Relaxed surfaces of Tc6Zr8Bi2BaSr (Pmma)

Miller indices refer to the conventional cell with roughly a = 6.6 Å, b = 6.6 Å, c = 19.1 Å. A slab's termination, or an adsorbate's site, needn't be the most stable one. Unless it was free, the lattice is the bulk crystal's, which may come from another functional.

A (001) slab with Ba2Bi4Tc12Zr16 beyond the crystal's formula (8 Ba, 16 Bi, 6 Sr, 48 Tc and 64 Zr atoms), relaxed in r2SCAN:
142
Lattice="9.3227 0 0 0.0019 9.3227 0 0 0 51.2561" pbc="T T F"
Ba 5.827 3.496 7.872
Ba 1.167 8.157 7.872
Sr 1.166 3.496 8.288
Bi 3.493 1.169 9.065
Bi 8.161 1.169 9.059
Bi 3.494 5.823 9.059
Bi 8.162 5.823 9.064
Zr 5.828 1.149 11.244
Zr 5.827 5.843 11.244
Zr 3.514 8.156 11.244
Zr 8.143 8.158 11.244
Zr 1.164 1.157 11.276
Zr 3.505 3.497 11.276
Zr 8.15 3.495 11.276
Zr 1.168 5.835 11.276
Tc 1.166 3.496 12.724
Tc 5.827 3.496 12.717
Tc 1.167 8.157 12.717
Tc 5.828 8.157 12.727
Tc 3.5 1.161 12.768
Tc 8.153 1.161 12.77
Tc 3.502 5.831 12.77
Tc 8.155 5.831 12.768
Zr 1.166 1.166 14.459
Zr 5.827 1.166 14.452
Zr 3.497 3.496 14.459
Zr 8.158 3.496 14.459
Zr 1.166 5.826 14.459
Zr 5.828 5.826 14.452
Zr 3.497 8.158 14.452
Zr 8.16 8.157 14.452
Tc 3.496 1.165 16.067
Tc 8.158 1.165 16.067
Tc 1.166 3.496 16.078
Tc 5.827 3.496 16.075
Tc 3.497 5.827 16.067
Tc 8.159 5.827 16.067
Tc 1.167 8.157 16.075
Tc 5.828 8.157 16.076
Zr 1.166 1.165 17.695
Zr 5.826 1.165 17.692
Zr 3.497 3.495 17.695
Zr 8.158 3.497 17.695
Zr 1.166 5.827 17.695
Zr 5.829 5.827 17.692
Zr 3.498 8.158 17.692
Zr 8.159 8.157 17.692
Tc 3.497 1.165 19.436
Tc 8.157 1.165 19.432
Tc 1.166 3.496 19.386
Tc 5.827 3.496 19.385
Tc 3.498 5.827 19.432
Tc 8.158 5.827 19.436
Tc 1.167 8.157 19.385
Tc 5.828 8.157 19.38
Zr 1.162 1.166 20.891
Zr 5.831 1.158 20.892
Zr 3.496 3.5 20.891
Zr 8.159 3.492 20.891
Zr 1.171 5.826 20.891
Zr 5.824 5.834 20.892
Zr 3.505 8.153 20.892
Zr 8.152 8.162 20.892
Bi 1.166 3.496 23.226
Bi 5.828 3.496 23.193
Bi 1.167 8.157 23.193
Bi 5.829 8.157 23.242
Sr 3.496 1.166 24.038
Sr 8.159 5.826 24.037
Ba 8.159 1.167 24.24
Ba 3.496 5.826 24.24
Ba 5.829 3.497 27.016
Ba 1.166 8.156 27.016
Sr 1.166 3.496 27.219
Sr 5.829 8.157 27.218
Bi 3.496 1.165 28.014
Bi 8.159 5.827 28.03
Bi 8.158 1.165 28.063
Bi 3.497 5.827 28.063
Zr 1.173 1.161 30.364
Zr 5.82 1.169 30.364
Zr 3.501 3.489 30.364
Zr 8.154 3.496 30.365
Zr 1.166 5.831 30.365
Zr 5.828 5.823 30.365
Zr 3.494 8.164 30.364
Zr 8.163 8.157 30.365
Tc 1.167 3.495 31.82
Tc 5.827 3.495 31.824
Tc 1.168 8.158 31.824
Tc 5.828 8.158 31.82
Tc 3.496 1.165 31.876
Tc 8.158 1.165 31.871
Tc 3.497 5.827 31.871
Tc 8.158 5.827 31.871
Zr 1.166 1.166 33.564
Zr 5.827 1.165 33.564
Zr 3.496 3.496 33.564
Zr 8.159 3.496 33.561
Zr 1.166 5.826 33.561
Zr 5.828 5.827 33.561
Zr 3.498 8.158 33.564
Zr 8.158 8.157 33.561
Tc 3.496 1.165 35.18
Tc 8.158 1.165 35.181
Tc 1.166 3.496 35.189
Tc 5.827 3.496 35.189
Tc 3.497 5.827 35.181
Tc 8.158 5.827 35.178
Tc 1.167 8.158 35.189
Tc 5.828 8.158 35.189
Zr 1.165 1.166 36.804
Zr 5.828 1.165 36.804
Zr 3.496 3.497 36.804
Zr 8.158 3.496 36.797
Zr 1.166 5.827 36.797
Zr 5.828 5.827 36.798
Zr 3.498 8.157 36.804
Zr 8.159 8.157 36.798
Tc 3.496 1.165 38.529
Tc 8.158 1.165 38.539
Tc 1.17 3.492 38.488
Tc 5.823 3.492 38.486
Tc 3.497 5.827 38.539
Tc 8.159 5.827 38.533
Tc 1.171 8.162 38.486
Tc 5.824 8.161 38.488
Zr 1.182 1.165 40.012
Zr 5.811 1.166 40.012
Zr 3.497 3.48 40.012
Zr 8.157 3.488 39.98
Zr 1.175 5.828 39.98
Zr 5.82 5.825 39.98
Zr 3.497 8.174 40.012
Zr 8.16 8.165 39.98
Bi 1.162 3.5 42.192
Bi 5.831 3.5 42.197
Bi 1.163 8.154 42.197
Bi 5.832 8.154 42.191
Sr 8.158 5.827 42.968
Ba 8.158 1.165 43.384
Ba 3.497 5.827 43.384

A (001) slab with Ba4Bi4Tc12Zr16 beyond the crystal's formula (6 Ba, 8 Bi, 2 Sr, 24 Tc and 32 Zr atoms), relaxed in r2SCAN:
72
Lattice="6.5928 0 0 0 13.183 0 0 0 32.1424" pbc="T T F"
Ba 0 4.921 7.853
Ba 3.296 8.24 7.881
Ba 0 11.558 7.854
Sr 3.296 1.647 8.229
Bi 0 1.647 8.97
Bi 3.296 4.924 8.964
Bi 0 8.24 8.966
Bi 3.296 11.555 8.962
Zr 1.647 6.593 11.245
Zr 4.946 6.593 11.245
Zr 1.647 9.887 11.247
Zr 4.945 9.887 11.247
Zr 1.643 3.304 11.262
Zr 4.95 3.304 11.262
Zr 1.644 13.174 11.263
Zr 4.949 13.174 11.263
Tc 3.296 1.648 12.712
Tc 0 4.947 12.715
Tc 3.296 8.24 12.705
Tc 0 11.532 12.717
Tc 0 1.648 12.766
Tc 3.296 4.946 12.758
Tc 0 8.24 12.751
Tc 3.296 11.532 12.762
Zr 1.649 6.593 14.446
Zr 4.944 6.593 14.446
Zr 1.649 9.886 14.449
Zr 4.944 9.886 14.449
Zr 1.649 0 14.456
Zr 4.944 0 14.456
Zr 1.649 3.296 14.453
Zr 4.944 3.296 14.453
Tc 0 1.647 16.072
Tc 3.296 1.648 16.075
Tc 0 4.944 16.07
Tc 3.296 4.944 16.068
Tc 0 8.24 16.066
Tc 3.296 8.24 16.069
Tc 0 11.535 16.077
Tc 3.296 11.535 16.073
Zr 1.649 -0.001 17.697
Zr 4.944 -0.001 17.697
Zr 1.649 3.296 17.69
Zr 4.944 3.296 17.69
Zr 1.649 6.591 17.686
Zr 4.944 6.591 17.686
Zr 1.649 9.888 17.693
Zr 4.944 9.888 17.693
Tc 0 1.645 19.427
Tc 3.296 1.645 19.384
Tc 0 4.944 19.376
Tc 3.296 4.944 19.43
Tc 0 8.242 19.425
Tc 3.296 8.242 19.38
Tc 0 11.535 19.391
Tc 3.296 11.535 19.437
Zr 1.647 -0.001 20.897
Zr 4.946 -0.001 20.897
Zr 1.643 3.288 20.881
Zr 4.95 3.288 20.881
Zr 1.644 6.601 20.879
Zr 4.949 6.601 20.879
Zr 1.647 9.887 20.895
Zr 4.945 9.887 20.895
Bi 3.296 1.668 23.178
Bi 0 4.944 23.173
Bi 3.296 8.219 23.18
Bi 0 11.535 23.177
Sr 3.296 4.944 23.913
Ba 0 1.671 24.289
Ba 0 8.217 24.289
Ba 3.296 11.535 24.262

A (001) slab with Bi4Sr4Tc12Zr16 beyond the crystal's formula (2 Ba, 8 Bi, 6 Sr, 24 Tc and 32 Zr atoms), relaxed in r2SCAN:
72
Lattice="9.3227 0 0 0.0019 9.3227 0 0 0 32.1424" pbc="T T F"
Ba 1.167 8.158 7.835
Sr 1.167 3.496 8.204
Sr 5.826 3.497 8.172
Sr 5.829 8.157 8.204
Bi 3.508 1.176 8.925
Bi 8.146 1.177 8.925
Bi 3.507 5.816 8.928
Bi 8.148 5.815 8.925
Zr 1.165 1.157 11.252
Zr 5.827 1.167 11.259
Zr 3.499 3.495 11.259
Zr 8.156 3.496 11.259
Zr 1.166 5.835 11.252
Zr 5.829 5.825 11.259
Zr 3.49 8.158 11.252
Zr 8.167 8.158 11.252
Tc 1.166 3.496 12.705
Tc 5.828 3.496 12.713
Tc 1.167 8.158 12.713
Tc 5.828 8.157 12.705
Tc 3.495 1.164 12.762
Tc 8.159 1.164 12.762
Tc 3.496 5.828 12.761
Tc 8.16 5.828 12.762
Zr 1.166 5.826 14.449
Zr 3.498 8.158 14.449
Zr 1.165 1.166 14.45
Zr 5.827 1.164 14.452
Zr 3.496 3.496 14.452
Zr 8.159 3.496 14.452
Zr 5.828 5.828 14.452
Zr 8.158 8.158 14.45
Tc 3.496 1.165 16.07
Tc 8.158 1.165 16.069
Tc 1.166 3.496 16.072
Tc 5.827 3.496 16.073
Tc 3.497 5.827 16.069
Tc 8.158 5.827 16.07
Tc 1.167 8.157 16.073
Tc 5.828 8.157 16.072
Zr 1.166 1.165 17.692
Zr 5.826 1.165 17.693
Zr 3.497 3.495 17.691
Zr 8.158 3.497 17.693
Zr 1.165 5.827 17.69
Zr 5.829 5.827 17.691
Zr 3.498 8.158 17.69
Zr 8.159 8.157 17.692
Tc 3.496 1.165 19.437
Tc 8.158 1.165 19.429
Tc 1.164 3.494 19.38
Tc 5.829 3.494 19.381
Tc 3.497 5.827 19.429
Tc 8.159 5.827 19.437
Tc 1.165 8.159 19.38
Tc 5.83 8.159 19.38
Zr 1.158 1.165 20.891
Zr 5.835 1.165 20.891
Zr 3.496 3.498 20.883
Zr 8.159 3.488 20.891
Zr 1.169 5.827 20.883
Zr 5.826 5.827 20.883
Zr 3.498 8.155 20.883
Zr 8.159 8.165 20.891
Bi 1.176 3.508 23.217
Bi 5.817 3.506 23.215
Bi 1.179 8.146 23.218
Bi 5.817 8.147 23.217
Sr 3.496 1.166 23.939
Sr 8.158 5.827 23.939
Sr 3.498 5.826 23.97
Ba 8.158 1.165 24.307

A (001) slab (2 Ba, 4 Bi, 2 Sr, 12 Tc and 16 Zr atoms), relaxed in r2SCAN:
36
Lattice="6.5915 0 0 0 6.5928 0 0 0 32.1424" pbc="T T F"
Ba 1.648 0 7.825
Sr 4.944 3.296 8.234
Bi 1.648 3.296 8.945
Bi 4.944 0 8.95
Zr 0.007 1.642 11.255
Zr 3.288 1.642 11.255
Zr 0.007 4.95 11.255
Zr 3.288 4.95 11.255
Tc 1.648 0 12.718
Tc 4.944 3.296 12.704
Tc 4.944 0 12.759
Tc 1.648 3.296 12.761
Zr 3.297 1.649 14.451
Zr 6.59 1.649 14.451
Zr 3.297 4.944 14.451
Zr 6.59 4.944 14.451
Tc 1.648 0 16.074
Tc 4.944 0 16.069
Tc 1.648 3.296 16.071
Tc 4.944 3.296 16.071
Zr 0.001 1.649 17.691
Zr 3.295 1.649 17.691
Zr 0.001 4.944 17.691
Zr 3.295 4.944 17.691
Tc 1.648 0 19.384
Tc 4.944 0 19.425
Tc 1.648 3.296 19.438
Tc 4.944 3.296 19.382
Zr 3.303 1.642 20.887
Zr 6.584 1.642 20.887
Zr 3.303 4.95 20.887
Zr 6.584 4.95 20.887
Bi 1.648 0 23.192
Bi 4.944 3.296 23.197
Sr 1.648 3.296 23.908
Ba 4.944 0 24.317

A (001) slab with Bi4Sr2Tc12Zr16 beyond the crystal's formula (6 Ba, 16 Bi, 8 Sr, 48 Tc and 64 Zr atoms), relaxed in r2SCAN:
142
Lattice="9.3227 0 0 0.0019 9.3227 0 0 0 51.2561" pbc="T T F"
Ba 1.168 8.157 7.883
Sr 1.166 3.496 8.24
Sr 5.829 8.157 8.24
Bi 3.505 1.173 9.044
Bi 8.151 1.172 9.044
Bi 3.505 5.819 9.044
Bi 8.151 5.818 9.044
Zr 5.828 1.19 11.25
Zr 3.522 3.496 11.249
Zr 8.133 3.495 11.25
Zr 5.828 5.801 11.249
Zr 1.166 1.152 11.271
Zr 1.167 5.84 11.271
Zr 3.485 8.157 11.271
Zr 8.173 8.157 11.271
Tc 1.166 3.496 12.702
Tc 5.828 3.496 12.737
Tc 1.167 8.157 12.741
Tc 5.829 8.157 12.702
Tc 3.499 1.167 12.77
Tc 8.156 1.167 12.771
Tc 3.5 5.824 12.77
Tc 8.157 5.824 12.77
Zr 1.166 1.168 14.458
Zr 5.827 1.161 14.453
Zr 3.493 3.496 14.453
Zr 8.162 3.496 14.453
Zr 1.167 5.823 14.458
Zr 5.828 5.83 14.453
Zr 3.501 8.157 14.458
Zr 8.156 8.157 14.458
Tc 3.497 1.165 16.067
Tc 8.158 1.165 16.067
Tc 1.166 3.496 16.072
Tc 5.828 3.496 16.08
Tc 3.498 5.826 16.067
Tc 8.159 5.826 16.067
Tc 1.167 8.157 16.085
Tc 5.829 8.157 16.072
Zr 1.167 1.165 17.696
Zr 5.827 1.164 17.693
Zr 3.496 3.495 17.693
Zr 8.159 3.496 17.693
Zr 1.166 5.826 17.696
Zr 5.829 5.827 17.693
Zr 3.498 8.158 17.696
Zr 8.159 8.156 17.696
Tc 3.497 1.166 19.437
Tc 8.157 1.166 19.433
Tc 1.166 3.496 19.382
Tc 5.828 3.496 19.385
Tc 3.498 5.826 19.433
Tc 8.158 5.826 19.437
Tc 1.167 8.157 19.39
Tc 5.829 8.157 19.382
Zr 1.162 1.173 20.893
Zr 5.831 1.163 20.893
Zr 3.495 3.5 20.893
Zr 8.16 3.492 20.893
Zr 1.171 5.819 20.892
Zr 5.824 5.828 20.893
Zr 3.505 8.153 20.892
Zr 8.152 8.161 20.893
Bi 1.166 3.496 23.238
Bi 5.828 3.496 23.198
Bi 1.167 8.158 23.187
Bi 5.829 8.158 23.238
Sr 3.496 1.165 24.042
Sr 8.159 5.827 24.042
Ba 8.158 1.165 24.242
Ba 3.497 5.827 24.241
Ba 5.828 3.496 27.015
Ba 1.166 8.158 27.014
Sr 1.166 3.496 27.214
Sr 5.829 8.158 27.214
Bi 3.496 1.165 28.018
Bi 8.159 5.827 28.018
Bi 8.158 1.165 28.069
Bi 3.497 5.827 28.058
Zr 1.173 1.161 30.363
Zr 5.819 1.17 30.364
Zr 3.501 3.494 30.363
Zr 8.154 3.504 30.364
Zr 1.165 5.831 30.363
Zr 5.83 5.823 30.363
Zr 3.493 8.159 30.363
Zr 8.163 8.15 30.363
Tc 1.166 3.497 31.819
Tc 5.827 3.497 31.823
Tc 1.167 8.157 31.823
Tc 5.828 8.157 31.819
Tc 3.496 1.166 31.875
Tc 8.157 1.166 31.866
Tc 3.497 5.827 31.871
Tc 8.158 5.827 31.875
Zr 1.166 1.166 33.56
Zr 5.826 1.165 33.56
Zr 3.496 3.496 33.563
Zr 8.159 3.497 33.56
Zr 1.166 5.826 33.563
Zr 5.828 5.828 33.563
Zr 3.498 8.158 33.563
Zr 8.158 8.157 33.56
Tc 3.496 1.166 35.185
Tc 8.157 1.166 35.172
Tc 1.166 3.496 35.189
Tc 5.827 3.497 35.189
Tc 3.497 5.827 35.176
Tc 8.158 5.827 35.185
Tc 1.167 8.158 35.189
Tc 5.828 8.158 35.189
Zr 1.168 1.166 36.798
Zr 5.824 1.166 36.798
Zr 3.496 3.493 36.803
Zr 8.158 3.499 36.798
Zr 1.162 5.827 36.803
Zr 5.831 5.827 36.803
Zr 3.497 8.161 36.803
Zr 8.159 8.155 36.798
Tc 8.157 1.166 38.515
Tc 1.168 3.499 38.486
Tc 5.825 3.499 38.486
Tc 3.497 5.827 38.519
Tc 1.169 8.156 38.485
Tc 5.826 8.156 38.486
Tc 3.496 1.166 38.554
Tc 8.158 5.827 38.554
Zr 1.152 1.165 39.985
Zr 5.84 1.166 39.985
Zr 3.497 3.522 40.007
Zr 8.158 3.483 39.985
Zr 1.191 5.827 40.007
Zr 5.802 5.827 40.007
Zr 3.497 8.133 40.007
Zr 8.159 8.171 39.985
Bi 1.174 3.504 42.212
Bi 5.82 3.504 42.212
Bi 5.82 8.15 42.212
Bi 1.174 8.151 42.212
Sr 3.496 1.166 43.016
Sr 8.158 5.827 43.016
Ba 8.157 1.166 43.373

A (001) slab with Ba2Bi6Tc12Zr16 beyond the crystal's formula (4 Ba, 10 Bi, 2 Sr, 24 Tc and 32 Zr atoms), relaxed in r2SCAN:
72
Lattice="6.5928 0 0 0 13.183 0 0 0 32.1424" pbc="T T F"
Ba 0 4.995 7.815
Ba 0 11.481 7.826
Sr 3.296 1.645 8.194
Bi 0 1.647 8.916
Bi 3.296 8.242 8.898
Bi 3.296 4.86 8.988
Bi 0 8.238 9.033
Bi 3.296 11.616 9.003
Zr 1.642 0.012 11.262
Zr 4.951 0.012 11.262
Zr 1.643 3.285 11.254
Zr 4.949 3.285 11.254
Zr 1.645 6.557 11.258
Zr 4.948 6.557 11.258
Zr 1.643 9.918 11.267
Zr 4.95 9.918 11.267
Tc 3.296 1.649 12.718
Tc 0 4.937 12.731
Tc 0 8.239 12.742
Tc 3.296 8.24 12.732
Tc 0 11.541 12.741
Tc 0 1.648 12.779
Tc 3.296 4.942 12.762
Tc 3.296 11.538 12.768
Zr 1.647 6.592 14.443
Zr 4.946 6.592 14.443
Zr 1.648 0 14.462
Zr 4.945 0 14.462
Zr 1.648 3.296 14.453
Zr 4.945 3.296 14.453
Zr 1.647 9.889 14.452
Zr 4.946 9.889 14.452
Tc 0 1.645 16.077
Tc 3.296 1.649 16.078
Tc 0 4.946 16.066
Tc 3.296 4.942 16.065
Tc 0 8.242 16.06
Tc 3.296 8.238 16.066
Tc 0 11.533 16.083
Tc 3.296 11.536 16.077
Zr 1.647 -0.001 17.699
Zr 4.946 -0.001 17.699
Zr 1.648 3.296 17.689
Zr 4.945 3.296 17.689
Zr 1.648 6.592 17.681
Zr 4.945 6.592 17.681
Zr 1.647 9.886 17.691
Zr 4.946 9.886 17.691
Tc 3.296 1.65 19.38
Tc 0 1.654 19.412
Tc 0 4.944 19.363
Tc 3.296 4.943 19.424
Tc 0 8.233 19.401
Tc 3.296 8.237 19.374
Tc 0 11.536 19.4
Tc 3.296 11.535 19.411
Zr 1.645 0.034 20.885
Zr 4.948 0.034 20.885
Zr 1.643 3.306 20.889
Zr 4.949 3.306 20.889
Zr 1.642 6.579 20.881
Zr 4.951 6.579 20.881
Zr 1.643 9.856 20.876
Zr 4.95 9.856 20.876
Bi 3.296 8.158 23.139
Bi 0 11.536 23.11
Bi 3.296 1.731 23.155
Bi 0 4.944 23.226
Bi 3.296 11.533 23.244
Sr 3.296 4.947 23.949
Ba 0 1.597 24.327
Ba 0 8.294 24.317

A (001) slab with Ba2Bi4Tc12Zr16 beyond the crystal's formula (4 Ba, 8 Bi, 2 Sr, 24 Tc and 32 Zr atoms), relaxed in r2SCAN:
70
Lattice="6.5915 0 0 0 6.5928 0 0 0 50.8578" pbc="T T F"
Ba 4.944 3.296 7.8
Bi 4.944 0 9.006
Bi 1.648 3.296 9.011
Zr 0.015 1.632 11.07
Zr 3.281 1.632 11.07
Zr 0.015 4.961 11.07
Zr 3.281 4.961 11.07
Tc 4.944 3.296 12.514
Tc 1.648 0 12.558
Tc 4.944 0 12.566
Tc 1.648 3.296 12.563
Zr 3.298 1.651 14.262
Zr 6.589 1.651 14.262
Zr 3.298 4.942 14.262
Zr 6.589 4.942 14.262
Tc 1.648 0 15.887
Tc 4.944 0 15.866
Tc 1.648 3.296 15.866
Tc 4.944 3.296 15.87
Zr 0 1.649 17.497
Zr 3.296 1.649 17.497
Zr 0 4.944 17.497
Zr 3.296 4.944 17.497
Tc 1.648 0 19.193
Tc 4.944 0 19.233
Tc 1.648 3.296 19.236
Tc 4.944 3.296 19.184
Zr 3.302 1.649 20.695
Zr 6.585 1.649 20.695
Zr 3.302 4.944 20.695
Zr 6.585 4.944 20.695
Bi 1.648 0 22.993
Bi 4.944 3.296 23.041
Sr 1.648 3.296 23.841
Ba 4.944 0 24.044
Ba 1.648 0 26.814
Sr 4.944 3.296 27.017
Bi 1.648 3.296 27.817
Bi 4.944 0 27.865
Zr 0.006 1.649 30.163
Zr 3.289 1.649 30.163
Zr 0.006 4.944 30.163
Zr 3.289 4.944 30.163
Tc 1.648 0 31.625
Tc 4.944 3.296 31.622
Tc 4.944 0 31.665
Tc 1.648 3.296 31.674
Zr 0 1.649 33.36
Zr 3.296 1.649 33.36
Zr 0 4.944 33.36
Zr 3.296 4.944 33.36
Tc 1.648 0 34.992
Tc 4.944 0 34.971
Tc 1.648 3.296 34.988
Tc 4.944 3.296 34.992
Zr 0.003 1.651 36.595
Zr 3.293 1.651 36.595
Zr 0.003 4.942 36.595
Zr 3.293 4.942 36.595
Tc 1.648 0 38.292
Tc 4.944 0 38.3
Tc 1.648 3.296 38.344
Tc 4.944 3.296 38.294
Zr 3.311 1.632 39.788
Zr 6.577 1.632 39.788
Zr 3.311 4.961 39.788
Zr 6.577 4.961 39.788
Bi 4.944 3.296 41.847
Bi 1.648 0 41.852
Ba 1.648 3.296 43.058

A (001) slab with Bi4Tc12Zr16 beyond the crystal's formula (6 Ba, 16 Bi, 6 Sr, 48 Tc and 64 Zr atoms), relaxed in r2SCAN:
140
Lattice="9.3227 0 0 0.0019 9.3227 0 0 0 51.2561" pbc="T T F"
Ba 1.166 8.156 7.979
Sr 1.165 3.494 8.372
Bi 3.503 1.167 9.199
Bi 8.149 1.168 9.194
Bi 3.504 5.82 9.196
Bi 8.151 5.821 9.195
Zr 5.828 1.161 11.237
Zr 5.828 5.827 11.236
Zr 1.163 1.149 11.302
Zr 3.529 3.494 11.272
Zr 8.125 3.494 11.272
Zr 1.166 5.838 11.302
Zr 3.516 8.154 11.263
Zr 8.14 8.156 11.263
Tc 1.166 3.494 12.721
Tc 5.827 3.494 12.736
Tc 1.167 8.155 12.739
Tc 5.828 8.155 12.729
Tc 3.503 1.161 12.759
Tc 8.151 1.162 12.761
Tc 3.504 5.826 12.76
Tc 8.152 5.826 12.76
Zr 1.166 1.165 14.466
Zr 5.827 1.162 14.454
Zr 3.494 3.494 14.459
Zr 8.16 3.494 14.46
Zr 1.167 5.823 14.465
Zr 5.828 5.826 14.454
Zr 3.498 8.155 14.459
Zr 8.159 8.155 14.46
Tc 3.498 1.164 16.06
Tc 8.156 1.164 16.061
Tc 1.166 3.494 16.074
Tc 5.827 3.494 16.075
Tc 3.499 5.825 16.061
Tc 8.157 5.825 16.06
Tc 1.167 8.156 16.079
Tc 5.828 8.156 16.073
Zr 1.166 1.164 17.695
Zr 5.826 1.164 17.691
Zr 3.496 3.494 17.693
Zr 8.159 3.495 17.693
Zr 1.166 5.825 17.695
Zr 5.829 5.825 17.691
Zr 3.498 8.156 17.693
Zr 8.159 8.155 17.693
Tc 3.498 1.164 19.433
Tc 8.156 1.164 19.43
Tc 1.166 3.495 19.383
Tc 5.827 3.495 19.382
Tc 3.498 5.825 19.43
Tc 8.157 5.825 19.433
Tc 1.167 8.156 19.386
Tc 5.828 8.156 19.379
Zr 1.162 1.168 20.889
Zr 5.831 1.16 20.891
Zr 3.498 3.499 20.889
Zr 8.157 3.491 20.89
Zr 1.171 5.821 20.889
Zr 5.824 5.829 20.891
Zr 3.507 8.152 20.89
Zr 8.15 8.161 20.89
Bi 1.166 3.495 23.227
Bi 5.827 3.495 23.196
Bi 1.167 8.157 23.186
Bi 5.828 8.157 23.238
Sr 3.496 1.165 24.041
Sr 8.159 5.826 24.037
Ba 8.159 1.165 24.24
Ba 3.496 5.826 24.239
Ba 5.829 3.497 27.017
Ba 1.166 8.158 27.016
Sr 1.166 3.497 27.219
Sr 5.829 8.158 27.215
Bi 3.496 1.166 28.018
Bi 8.159 5.828 28.029
Bi 8.158 1.166 28.07
Bi 3.497 5.828 28.06
Zr 1.175 1.162 30.366
Zr 5.818 1.171 30.366
Zr 3.501 3.494 30.365
Zr 8.154 3.501 30.367
Zr 1.168 5.832 30.366
Zr 5.827 5.824 30.367
Zr 3.493 8.163 30.365
Zr 8.163 8.154 30.367
Tc 1.167 3.497 31.823
Tc 5.826 3.497 31.827
Tc 1.168 8.159 31.826
Tc 5.827 8.159 31.824
Tc 3.496 1.167 31.877
Tc 8.158 1.167 31.87
Tc 3.497 5.828 31.874
Tc 8.159 5.828 31.873
Zr 1.165 1.168 33.563
Zr 5.827 1.166 33.563
Zr 3.496 3.497 33.566
Zr 8.159 3.498 33.561
Zr 1.166 5.828 33.563
Zr 5.828 5.829 33.563
Zr 3.498 8.159 33.565
Zr 8.158 8.159 33.561
Tc 3.496 1.167 35.183
Tc 8.158 1.167 35.177
Tc 1.167 3.498 35.196
Tc 5.826 3.498 35.196
Tc 3.497 5.829 35.181
Tc 8.159 5.829 35.182
Tc 1.168 8.159 35.195
Tc 5.827 8.159 35.197
Zr 1.166 1.167 36.796
Zr 5.827 1.167 36.797
Zr 3.497 3.497 36.802
Zr 8.158 3.5 36.791
Zr 1.164 5.829 36.796
Zr 5.83 5.829 36.797
Zr 3.498 8.16 36.802
Zr 8.159 8.158 36.791
Tc 3.496 1.168 38.527
Tc 8.158 1.168 38.518
Tc 1.173 3.496 38.496
Tc 5.82 3.496 38.496
Tc 3.497 5.829 38.52
Tc 8.159 5.829 38.535
Tc 1.174 8.161 38.495
Tc 5.822 8.161 38.497
Zr 1.185 1.167 39.993
Zr 5.808 1.168 39.993
Zr 3.497 3.496 40.02
Zr 8.159 3.485 39.954
Zr 1.199 5.829 39.984
Zr 5.795 5.828 39.985
Zr 3.497 8.162 40.019
Zr 8.161 8.174 39.954
Bi 1.173 3.502 42.061
Bi 5.82 3.502 42.06
Bi 1.175 8.155 42.062
Bi 5.822 8.156 42.057
Sr 8.159 5.829 42.884
Ba 8.158 1.167 43.278
